Relaxed surfaces of Ba2Bi3 (Immm)

Miller indices refer to the conventional cell with roughly a = 4.8 Å, b = 8.0 Å, c = 10.0 Å. A slab's termination, or an adsorbate's site, needn't be the most stable one. Unless it was free, the lattice is the bulk crystal's, which may come from another functional.

A (011) slab (8 Ba and 12 Bi atoms), relaxed in RPBE:
20
Lattice="7.0334 0 0 3.5924 9.2178 0 0 0 28.5621" pbc="T T F"
Bi 0.949 0.436 8.483
Bi 6.277 2.711 9.643
Bi 4.671 6.726 9.721
Ba 8.143 8.498 9.659
Ba 2.716 3.539 9.836
Bi 2.752 6.343 12.235
Ba 0.942 0.36 12.415
Bi 4.508 1.656 12.437
Ba 6.287 4.984 12.66
Bi 7.512 8.198 14.249
Bi 2.239 3.319 14.313
Ba 3.465 6.533 15.902
Bi 1.651 0.643 16.125
Ba 5.217 1.94 16.147
Bi 6.999 5.174 16.327
Ba 7.035 7.978 18.726
Bi 5.08 4.791 18.841
Ba 1.608 3.019 18.903
Bi 3.474 8.806 18.919
Bi 5.209 1.863 20.079

A (011) slab with H added as an adsorbate (8 Ba, 12 Bi and 1 H atoms), relaxed in RPBE with the first 15 atoms held:
21
Lattice="7.0334 0 0 -3.441 9.2178 0 0 0 28.5621" pbc="T T F"
Bi 0.949 0.436 7.233
Bi -0.756 2.711 8.393
Ba 1.11 8.498 8.409
Bi -2.362 6.726 8.471
Ba 2.716 3.539 8.586
Bi 2.752 6.343 10.985
Ba 0.942 0.36 11.165
Bi 4.508 1.656 11.187
Ba -0.747 4.984 11.41
Bi 0.478 8.198 12.999
Bi 2.239 3.319 13.063
Ba 3.465 6.533 14.652
Bi 1.651 0.643 14.875
Ba 5.217 1.94 14.897
Bi -0.034 5.174 15.077
H 3.995 1.44 17.393
Ba 1.691 3.088 17.447
Ba 0.061 7.925 17.441
Bi 5.007 4.963 17.67
Bi 3.591 8.564 17.779
Bi 5.315 1.815 18.759

A (011) slab with H added as an adsorbate (8 Ba, 12 Bi and 1 H atoms), relaxed in RPBE with the first 15 atoms held:
21
Lattice="7.0334 0 0 -3.441 9.2178 0 0 0 28.5621" pbc="T T F"
Bi 0.949 0.436 7.233
Bi -0.756 2.711 8.393
Ba 1.11 8.498 8.409
Bi -2.362 6.726 8.471
Ba 2.716 3.539 8.586
Bi 2.752 6.343 10.985
Ba 0.942 0.36 11.165
Bi 4.508 1.656 11.187
Ba -0.747 4.984 11.41
Bi 0.478 8.198 12.999
Bi 2.239 3.319 13.063
Ba 3.465 6.533 14.652
Bi 1.651 0.643 14.875
Ba 5.217 1.94 14.897
Bi -0.034 5.174 15.077
Bi 4.935 4.834 17.547
Ba -0.046 7.941 17.571
Ba 1.62 3.063 17.659
Bi 3.409 8.608 17.709
Bi 5.246 2.004 18.793
H 2.284 7.808 19.034

A (011) slab with H added as an adsorbate (8 Ba, 12 Bi and 1 H atoms), relaxed in RPBE with the first 15 atoms held:
21
Lattice="7.0334 0 0 -3.441 9.2178 0 0 0 28.5621" pbc="T T F"
Bi 0.949 0.436 7.233
Bi -0.756 2.711 8.393
Ba 1.11 8.498 8.409
Bi -2.362 6.726 8.471
Ba 2.716 3.539 8.586
Bi 2.752 6.343 10.985
Ba 0.942 0.36 11.165
Bi 4.508 1.656 11.187
Ba -0.747 4.984 11.41
Bi 0.478 8.198 12.999
Bi 2.239 3.319 13.063
Ba 3.465 6.533 14.652
Bi 1.651 0.643 14.875
Ba 5.217 1.94 14.897
Bi -0.034 5.174 15.077
H 3.608 4.488 16.432
Ba -0.03 7.946 17.412
Ba 1.48 2.933 17.679
Bi 3.453 8.677 17.693
Bi 4.594 4.851 18.017
Bi 5.097 1.807 18.795

A (011) slab with OH added as an adsorbate (8 Ba, 12 Bi, 1 H and 1 O atoms), relaxed in RPBE with the first 15 atoms held:
22
Lattice="7.0334 0 0 -3.441 9.2178 0 0 0 28.5621" pbc="T T F"
Bi 0.949 0.436 7.233
Bi -0.756 2.711 8.393
Ba 1.11 8.498 8.409
Bi -2.362 6.726 8.471
Ba 2.716 3.539 8.586
Bi 2.752 6.343 10.985
Ba 0.942 0.36 11.165
Bi 4.508 1.656 11.187
Ba -0.747 4.984 11.41
Bi 0.478 8.198 12.999
Bi 2.239 3.319 13.063
Ba 3.465 6.533 14.652
Bi 1.651 0.643 14.875
Ba 5.217 1.94 14.897
Bi -0.034 5.174 15.077
Bi 4.967 4.621 17.397
Bi 3.512 9.017 17.515
Ba 1.541 3.429 18.043
Ba 0.15 7.643 17.963
Bi 5.36 1.963 18.989
O 1.468 5.778 19.021
H 2.329 6.09 19.348

A (011) slab with OH added as an adsorbate (8 Ba, 12 Bi, 1 H and 1 O atoms), relaxed in RPBE with the first 15 atoms held:
22
Lattice="7.0334 0 0 -3.441 9.2178 0 0 0 28.5621" pbc="T T F"
Bi 0.949 0.436 7.233
Bi -0.756 2.711 8.393
Ba 1.11 8.498 8.409
Bi -2.362 6.726 8.471
Ba 2.716 3.539 8.586
Bi 2.752 6.343 10.985
Ba 0.942 0.36 11.165
Bi 4.508 1.656 11.187
Ba -0.747 4.984 11.41
Bi 0.478 8.198 12.999
Bi 2.239 3.319 13.063
Ba 3.465 6.533 14.652
Bi 1.651 0.643 14.875
Ba 5.217 1.94 14.897
Bi -0.034 5.174 15.077
O 2.47 6.173 17.162
Ba 0.574 7.864 17.448
Ba 2.095 3.578 17.568
H 3.243 6.457 17.689
Bi 0.589 0.202 17.901
Bi -1.304 4.774 17.986
Bi 5.245 1.868 18.642

A (011) slab (8 Ba and 12 Bi atoms), relaxed in RPBE with the first 15 atoms held:
20
Lattice="7.0334 0 0 -3.441 9.2178 0 0 0 28.5621" pbc="T T F"
Bi 0.949 0.436 7.233
Bi -0.756 2.711 8.393
Ba 1.11 8.498 8.409
Bi -2.362 6.726 8.471
Ba 2.716 3.539 8.586
Bi 2.752 6.343 10.985
Ba 0.942 0.36 11.165
Bi 4.508 1.656 11.187
Ba -0.747 4.984 11.41
Bi 0.478 8.198 12.999
Bi 2.239 3.319 13.063
Ba 3.465 6.533 14.652
Bi 1.651 0.643 14.875
Ba 5.217 1.94 14.897
Bi -0.034 5.174 15.077
Ba 0.028 7.979 17.47
Bi 5.087 4.813 17.592
Ba 1.609 3.018 17.656
Bi 3.511 8.788 17.679
Bi 5.219 1.862 18.784

A (101) slab with H added as an adsorbate (8 Ba, 12 Bi and 1 H atoms), relaxed in RPBE with the first 13 atoms held:
21
Lattice="7.0334 0 0 -2.2335 13.2226 0 0 0 24.6968" pbc="T T F"
Bi 3.146 7.824 6.88
Ba -0.57 9.223 7.696
Ba 3.765 2.633 7.921
Bi 5.248 5.908 8.539
Bi 0.908 12.432 8.844
Bi 0.331 3.186 8.853
Bi 2.885 9.862 9.149
Ba 1.878 6.315 10.08
Ba 4.47 12.948 10.076
Bi 2.304 2.118 11.132
Bi 5.257 8.111 11.064
Ba 5.683 3.914 12.117
Ba 0.858 10.504 12.121
Bi 4.719 0.386 13.057
Bi 4.449 10.969 13.318
Bi 2.121 4.496 13.396
Bi 0.177 7.097 13.471
Ba 3.758 7.584 14.289
Ba 1.183 1.044 14.517
Bi 4.78 2.27 15.53
H 6.101 1.172 16.308

A (101) slab with H added as an adsorbate (8 Ba, 12 Bi and 1 H atoms), relaxed in RPBE with the first 13 atoms held:
21
Lattice="7.0334 0 0 -2.2335 13.2226 0 0 0 24.6968" pbc="T T F"
Bi 3.146 7.824 6.88
Ba -0.57 9.223 7.696
Ba 3.765 2.633 7.921
Bi 5.248 5.908 8.539
Bi 0.908 12.432 8.844
Bi 0.331 3.186 8.853
Bi 2.885 9.862 9.149
Ba 1.878 6.315 10.08
Ba 4.47 12.948 10.076
Bi 2.304 2.118 11.132
Bi 5.257 8.111 11.064
Ba 5.683 3.914 12.117
Ba 0.858 10.504 12.121
H 3.653 10.945 11.762
Bi 4.574 0.462 13.207
Bi 0.239 7.058 13.359
Bi 4.437 10.911 13.454
Bi 2.235 4.383 13.621
Ba 3.852 7.425 14.29
Ba 1.048 1.156 14.49
Bi 4.328 2.579 15.373

A (101) slab with OH added as an adsorbate (8 Ba, 12 Bi, 1 H and 1 O atoms), relaxed in RPBE with the first 13 atoms held:
22
Lattice="7.0334 0 0 -2.2335 13.2226 0 0 0 24.6968" pbc="T T F"
Bi 3.146 7.824 6.88
Ba -0.57 9.223 7.696
Ba 3.765 2.633 7.921
Bi 5.248 5.908 8.539
Bi 0.908 12.432 8.844
Bi 0.331 3.186 8.853
Bi 2.885 9.862 9.149
Ba 1.878 6.315 10.08
Ba 4.47 12.948 10.076
Bi 2.304 2.118 11.132
Bi 5.257 8.111 11.064
Ba 5.683 3.914 12.117
Ba 0.858 10.504 12.121
Bi 4.678 0.366 13.011
Bi 0.151 7.028 13.259
Bi 4.399 11.053 13.283
Bi 2.282 4.229 13.615
Ba 1.062 0.941 14.566
Ba 3.799 7.659 14.918
Bi 4.396 2.377 15.288
O 3.651 7.755 17.148
H 3.6 7.791 18.112

A (101) slab with OH added as an adsorbate (8 Ba, 12 Bi, 1 H and 1 O atoms), relaxed in RPBE with the first 13 atoms held:
22
Lattice="7.0334 0 0 -2.2335 13.2226 0 0 0 24.6968" pbc="T T F"
Bi 3.146 7.824 6.88
Ba -0.57 9.223 7.696
Ba 3.765 2.633 7.921
Bi 5.248 5.908 8.539
Bi 0.908 12.432 8.844
Bi 0.331 3.186 8.853
Bi 2.885 9.862 9.149
Ba 1.878 6.315 10.08
Ba 4.47 12.948 10.076
Bi 2.304 2.118 11.132
Bi 5.257 8.111 11.064
Ba 5.683 3.914 12.117
Ba 0.858 10.504 12.121
Bi 4.719 0.411 13.022
Bi 0.06 6.914 13.251
Bi 4.633 11.305 13.286
Bi 2.327 4.339 13.602
Ba 3.407 8.056 14.371
O 1.706 9.822 14.539
Ba 1.14 1.085 14.585
H 2.08 10.651 14.887
Bi 4.495 2.423 15.304

A (101) slab (8 Ba and 12 Bi atoms), relaxed in RPBE with the first 13 atoms held:
20
Lattice="7.0334 0 0 -2.2335 13.2226 0 0 0 24.6968" pbc="T T F"
Bi 3.146 7.824 6.88
Ba -0.57 9.223 7.696
Ba 3.765 2.633 7.921
Bi 5.248 5.908 8.539
Bi 0.908 12.432 8.844
Bi 0.331 3.186 8.853
Bi 2.885 9.862 9.149
Ba 1.878 6.315 10.08
Ba 4.47 12.948 10.076
Bi 2.304 2.118 11.132
Bi 5.257 8.111 11.064
Ba 5.683 3.914 12.117
Ba 0.858 10.504 12.121
Bi 4.673 0.359 13.047
Bi 0.205 7.04 13.346
Bi 4.417 11.009 13.347
Bi 2.311 4.313 13.665
Ba 3.803 7.586 14.275
Ba 1.089 1 14.496
Bi 4.415 2.391 15.317

A (011) slab (4 Ba and 6 Bi atoms), relaxed in r2SCAN+rVV10:
10
Lattice="4.7904 0 0 2.3952 6.4393 0 0 0 25.7307" pbc="T T F"
Bi 2.395 2.87 7.871
Ba 4.79 5.68 8.182
Bi 4.79 1.717 9.614
Ba 2.395 3.789 11.512
Bi 2.395 0.105 11.64
Bi 4.79 4.646 14.091
Ba 4.79 0.962 14.219
Bi 2.395 3.034 16.117
Ba 4.79 5.511 17.548
Bi 4.79 1.881 17.859

A (011) slab (8 Ba and 12 Bi atoms), relaxed in r2SCAN+rVV10:
20
Lattice="6.8703 0 0 3.5302 8.9796 0 0 0 28.2829" pbc="T T F"
Bi 1.06 0.384 8.321
Ba 7.984 8.173 9.547
Bi 6.124 2.415 9.7
Ba 2.668 3.459 9.717
Bi 4.567 6.648 9.662
Bi 2.662 6.086 12.225
Bi 4.35 1.627 12.276
Ba 0.914 0.306 12.372
Ba 6.092 4.841 12.491
Bi 2.134 3.349 14.141
Bi 7.334 7.839 14.141
Ba 5.046 1.857 15.792
Ba 3.353 6.392 15.911
Bi 6.788 5.072 16.007
Bi 1.606 0.612 16.058
Bi 6.571 0.051 18.621
Ba 1.6 3.239 18.566
Bi 5.014 4.284 18.583
Ba 6.684 7.505 18.736
Bi 3.208 6.314 19.962

A (011) slab with Bi beyond the crystal's formula (4 Ba and 7 Bi atoms), relaxed in r2SCAN+rVV10:
11
Lattice="4.7904 0 0 2.3952 6.4393 0 0 0 28.2829" pbc="T T F"
Bi 4.79 1.446 8.187
Ba 2.395 3.936 9.543
Bi 2.395 0.258 9.666
Bi 4.79 4.616 12.314
Ba 4.79 0.996 12.395
Bi 2.395 3.168 14.141
Ba 4.79 5.339 15.888
Bi 4.79 1.719 15.969
Bi 2.395 6.077 18.617
Ba 2.395 2.399 18.739
Bi 4.79 4.889 20.096

A (011) slab with Bi3 beyond the crystal's formula (6 Ba and 12 Bi atoms), relaxed in r2SCAN+rVV10:
18
Lattice="6.8703 0 0 3.5302 8.9796 0 0 0 28.2829" pbc="T T F"
Bi 1.045 0.687 9.082
Bi 5.433 2.23 9.623
Bi 4.221 6.719 9.591
Ba 7.732 7.974 9.621
Bi 2.543 6.102 12.206
Ba 5.998 4.741 12.269
Bi 4.306 1.561 12.426
Ba 0.784 0.34 12.524
Bi 2.134 3.349 14.141
Bi 7.334 7.839 14.141
Ba 3.484 6.358 15.759
Bi 6.832 5.137 15.857
Ba 5.14 1.958 16.014
Bi 1.725 0.596 16.077
Bi 5.705 4.469 18.66
Ba 6.936 7.704 18.662
Bi 3.577 8.959 18.692
Bi 3.223 6.012 19.201

A (011) slab with Ba2Bi2 beyond the crystal's formula (10 Ba and 14 Bi atoms), relaxed in r2SCAN+rVV10:
24
Lattice="6.8703 0 0 3.5302 8.9796 0 0 0 31.0719" pbc="T T F"
Ba 1.878 0.713 8.225
Bi 8.847 8.645 8.154
Bi 1.902 3.427 10.472
Bi 7.174 7.641 10.49
Ba 3.7 6.535 10.701
Ba 5.334 2.04 10.825
Bi 1.691 0.758 12.098
Bi 6.546 4.937 12.643
Ba 7.865 8.053 14.109
Ba 2.766 3.601 14.151
Bi 4.479 6.857 14.225
Bi 6.226 2.21 14.303
Bi 4.34 1.534 16.847
Bi 2.592 6.181 16.769
Ba 6.053 4.79 16.921
Ba 0.954 0.338 16.963
Bi 2.272 3.454 18.429
Bi 7.127 7.634 18.974
Ba 3.485 6.351 20.247
Ba 5.119 1.856 20.371
Bi 1.645 0.75 20.582
Bi 6.917 4.964 20.6
Ba 6.941 7.678 22.847
Bi 3.502 8.726 22.918

A (011) slab with Bi6 beyond the crystal's formula (8 Ba and 18 Bi atoms), relaxed in r2SCAN+rVV10:
26
Lattice="6.8703 0 0 3.5302 8.9796 0 0 0 31.7354" pbc="T T F"
Bi 3.244 1.303 8.362
Bi 5.002 7.882 8.475
Bi 7.147 1.742 8.575
Bi 6.308 4.859 10.018
Ba 2.929 3.685 11.117
Ba 7.983 8.123 11.108
Bi 4.578 7.034 11.401
Bi 6.523 2.19 11.569
Bi 4.266 1.613 13.867
Bi 2.605 6.048 14.021
Ba 6.099 4.862 14.078
Ba 0.9 0.281 14.332
Bi 2.054 3.414 15.888
Bi 7.413 7.774 15.85
Ba 5.038 1.929 17.403
Bi 6.862 5.14 17.716
Ba 3.368 6.327 17.658
Bi 1.672 0.597 17.869
Bi 6.285 0.02 20.166
Bi 4.891 4.154 20.335
Ba 1.486 3.066 20.627
Ba 6.541 7.502 20.616
Bi 3.161 6.33 21.717
Bi 5.66 0.465 23.16
Bi 4.465 3.304 23.261
Bi 2.693 0.903 23.371
